Relaxed crystal structures

Pb2Ho2O7 (Fd-3m), relaxed in r2SCAN:
{"group": "Fd-3m", "origin": 2, "cell": {"a": 10.63}, "sites": [["Pb", "16c", 0, 0, 0], ["Ho", "16d", 0.5, 0.5, 0.5], ["O", "8b", 0.375, 0.375, 0.375], ["O", "48f", 0.349, 0.125, 0.125]]}

NaHoTi2O6 (Pmn21), relaxed in r2SCAN:
{"group": "Pmn2_1", "cell": {"a": 7.547, "b": 5.478, "c": 5.27}, "sites": [["Ho", "2a", 0, 0.8213, 0.985], ["Na", "2a", 0, 0.2861, 0.5064], ["Ti", "4b", 0.7529, 0.2651, -0.0113], ["O", "2a", 0, 0.2251, 0.0815], ["O", "2a", 0, 0.7238, 0.4003], ["O", "4b", 0.7914, 0.0393, 0.7213], ["O", "4b", 0.8026, 0.5564, 0.8132]]}

NaHoTi2O6 (P21/m), relaxed in r2SCAN:
{"group": "P2_1/m", "cell": {"a": 5.451, "b": 7.541, "c": 5.297, "beta": 90.72}, "sites": [["Ho", "2e", 0.0573, 0.25, 0.989], ["Na", "2e", 0.5426, 0.25, 0.5138], ["Ti", "2b", 0.5, 0, 0], ["Ti", "2c", 0, 0, 0.5], ["O", "2e", 0.4737, 0.25, 0.0871], ["O", "2e", 0.9763, 0.25, 0.4054], ["O", "4f", 0.2797, 0.0532, 0.7188], ["O", "4f", 0.8035, 0.0418, 0.8047]]}

HoInO3 (Pnma), relaxed in r2SCAN:
{"group": "Pnma", "cell": {"a": 5.782, "b": 8.113, "c": 5.457}, "sites": [["Ho", "4c", 0.0639, 0.25, 0.4771], ["In", "4a", 0, 0, 0], ["O", "4c", 0.4292, 0.25, 0.6457], ["O", "8d", 0.19, 0.5755, 0.6859]]}

NaPb2HoO6 (Pmc21), relaxed in r2SCAN:
{"group": "Pmc2_1", "cell": {"a": 8.255, "b": 5.64, "c": 5.749}, "sites": [["Na", "2a", 0, 0.2304, 0.99], ["Ho", "2b", 0.5, 0.2317, 0.0742], ["Pb", "4c", 0.2423, 0.2609, 0.5138], ["O", "2a", 0, 0.1578, 0.5902], ["O", "2b", 0.5, 0.3835, 0.4493], ["O", "4c", 0.2258, 0.391, 0.1578], ["O", "4c", 0.3355, 0.0454, 0.7992]]}

Tl2LaHoO6 (Pc), relaxed in r2SCAN:
{"group": "Pc", "cell": {"a": 8.506, "b": 5.785, "c": 5.97, "beta": 91.61}, "sites": [["La", "2a", 0.012, 0.2574, 0.985], ["Ho", "2a", 0.5201, 0.2451, 0.0692], ["Tl", "2a", 0.2654, 0.2554, 0.5496], ["Tl", "2a", 0.741, 0.2507, 0.5153], ["O", "2a", -0.0138, 0.135, 0.5892], ["O", "2a", 0.4909, 0.4024, 0.4205], ["O", "2a", 0.1619, 0.4658, 0.2561], ["O", "2a", 0.7788, 0.3948, 0.1611], ["O", "2a", 0.2955, 0.0975, 0.9271], ["O", "2a", 0.634, 0.0479, 0.7923]]}

HoAgTi2O6 (Pm), relaxed in r2SCAN:
{"group": "Pm", "cell": {"a": 5.494, "b": 7.564, "c": 5.368, "beta": 90.26}, "sites": [["Ho", "1a", 0.057, 0, 0.989], ["Ho", "1b", 0.9495, 0.5, 0.0023], ["Ag", "1a", 0.5312, 0, 0.5007], ["Ag", "1b", 0.4673, 0.5, 0.4843], ["Ti", "2c", 0.4979, 0.248, 0.9825], ["Ti", "2c", -0.0077, 0.2527, 0.4875], ["O", "1a", 0.4848, 0, 0.0781], ["O", "1a", 0.9833, 0, 0.408], ["O", "1b", 0.5299, 0.5, 0.9202], ["O", "1b", 0.0311, 0.5, 0.5907], ["O", "2c", 0.2824, 0.1962, 0.7262], ["O", "2c", 0.7338, 0.3048, 0.2784], ["O", "2c", 0.8151, 0.2157, 0.8098], ["O", "2c", 0.1997, 0.2865, 0.1909]]}

NaHoTi2O6 (Pm), no spin, relaxed in r2SCAN:
{"group": "Pm", "cell": {"a": 5.463, "b": 7.534, "c": 5.308, "beta": 90.2}, "sites": [["Ho", "1a", 0.0573, 0, 0.989], ["Ho", "1b", 0.9425, 0.5, 0.0093], ["Na", "1a", 0.5381, 0, 0.507], ["Na", "1b", 0.4513, 0.5, 0.4831], ["Ti", "2c", 0.4944, 0.2484, -0.0118], ["Ti", "2c", 0.9893, 0.2527, 0.4923], ["O", "1a", 0.4752, 0, 0.0875], ["O", "1a", 0.9791, 0, 0.4087], ["O", "1b", 0.5302, 0.5, 0.9153], ["O", "1b", 0.0274, 0.5, 0.5975], ["O", "2c", 0.2855, 0.1973, 0.7225], ["O", "2c", 0.7229, 0.3038, 0.2884], ["O", "2c", 0.8084, 0.2095, 0.8103], ["O", "2c", 0.1983, 0.2927, 0.1974]]}

NaHoCd2O4 (Cmmm), relaxed in r2SCAN:
{"group": "Cmmm", "cell": {"a": 6.668, "b": 9.428, "c": 3.357}, "sites": [["Ho", "2a", 0, 0, 0], ["Na", "2b", 0.5, 0, 0], ["Cd", "4f", 0.25, 0.25, 0.5], ["O", "4h", 0.2272, 0, 0.5], ["O", "4i", 0, 0.2417, 0]]}

HoBiIn2O6 (Pmc21), relaxed in r2SCAN:
{"group": "Pmc2_1", "cell": {"a": 8.09, "b": 5.539, "c": 5.906}, "sites": [["Ho", "2a", 0, 0.2272, 0], ["Bi", "2b", 0.5, 0.2587, 0.1062], ["In", "4c", 0.2426, 0.2533, 0.5612], ["O", "2a", 0, 0.3986, 0.6377], ["O", "2b", 0.5, 0.1228, 0.526], ["O", "4c", 0.1712, 0.0583, 0.2625], ["O", "4c", 0.2994, 0.4086, 0.8939]]}

HoCd2NbO6 (P21), relaxed in r2SCAN:
{"group": "P2_1", "cell": {"a": 5.529, "b": 5.681, "c": 8.065, "beta": 90.51}, "sites": [["Ho", "2a", 0.7216, 0.065, 0.0058], ["Cd", "2a", 0.7305, 0.971, 0.4952], ["Cd", "2a", 0.2426, 0.0105, 0.743], ["Nb", "2a", 0.7703, 0.5017, 0.7546], ["O", "2a", 0.8942, 0.4363, 0.9875], ["O", "2a", 0.4783, 0.3101, 0.8289], ["O", "2a", 0.581, 0.7741, 0.836], ["O", "2a", 0.6586, 0.5844, 0.5252], ["O", "2a", 0.0898, 0.6384, 0.7212], ["O", "2a", 0.8863, 0.1844, 0.6923]]}

TbHoIn2O6 (Pmc21), relaxed in r2SCAN:
{"group": "Pmc2_1", "cell": {"a": 8.112, "b": 5.478, "c": 5.805}, "sites": [["Tb", "2a", 0, 0.2731, 0.938], ["Ho", "2b", 0.5, 0.2281, 0.0661], ["In", "4c", 0.2514, 0.2502, 0.5028], ["O", "2a", 0, 0.1096, 0.5681], ["O", "2b", 0.5, 0.396, 0.4311], ["O", "4c", 0.1773, 0.4366, 0.1937], ["O", "4c", 0.3255, 0.0639, 0.8129]]}

Pb4Ho3ScO14 (R-3m), relaxed in r2SCAN:
{"group": "R-3m", "cell": {"a": 7.484, "c": 18.243}, "sites": [["Pb", "3a", 0, 0, 0], ["Pb", "9d", 0.5, 0, 0.5], ["Sc", "3b", 0, 0, 0.5], ["Ho", "9e", 0.5, 0, 0], ["O", "6c", 0, 0, 0.3811], ["O", "18h", 0.151, 0.849, 0.1985], ["O", "18h", 0.8488, 0.1512, 0.0492]]}

Pb4Ho3InO14 (R-3m), relaxed in r2SCAN:
{"group": "R-3m", "cell": {"a": 7.522, "c": 18.252}, "sites": [["Pb", "3a", 0, 0, 0], ["Pb", "9d", 0.5, 0, 0.5], ["In", "3b", 0, 0, 0.5], ["Ho", "9e", 0.5, 0, 0], ["O", "6c", 0, 0, 0.3801], ["O", "18h", 0.1481, 0.8519, 0.1996], ["O", "18h", 0.8493, 0.1507, 0.0492]]}

Pb4Ho3LuO14 (R-3m), relaxed in r2SCAN:
{"group": "R-3m", "cell": {"a": 7.506, "c": 18.4}, "sites": [["Pb", "3a", 0, 0, 0], ["Pb", "9d", 0.5, 0, 0.5], ["Lu", "3b", 0, 0, 0.5], ["Ho", "9e", 0.5, 0, 0], ["O", "6c", 0, 0, 0.3758], ["O", "18h", 0.15, 0.85, 0.1994], ["O", "18h", 0.8503, 0.1497, 0.0502]]}

Ho2Ti2O7 (Fd-3m), no spin, relaxed in r2SCAN:
{"group": "Fd-3m", "origin": 2, "cell": {"a": 10.059}, "sites": [["Ti", "16c", 0, 0, 0], ["Ho", "16d", 0.5, 0.5, 0.5], ["O", "8b", 0.375, 0.375, 0.375], ["O", "48f", 0.3306, 0.125, 0.125]]}
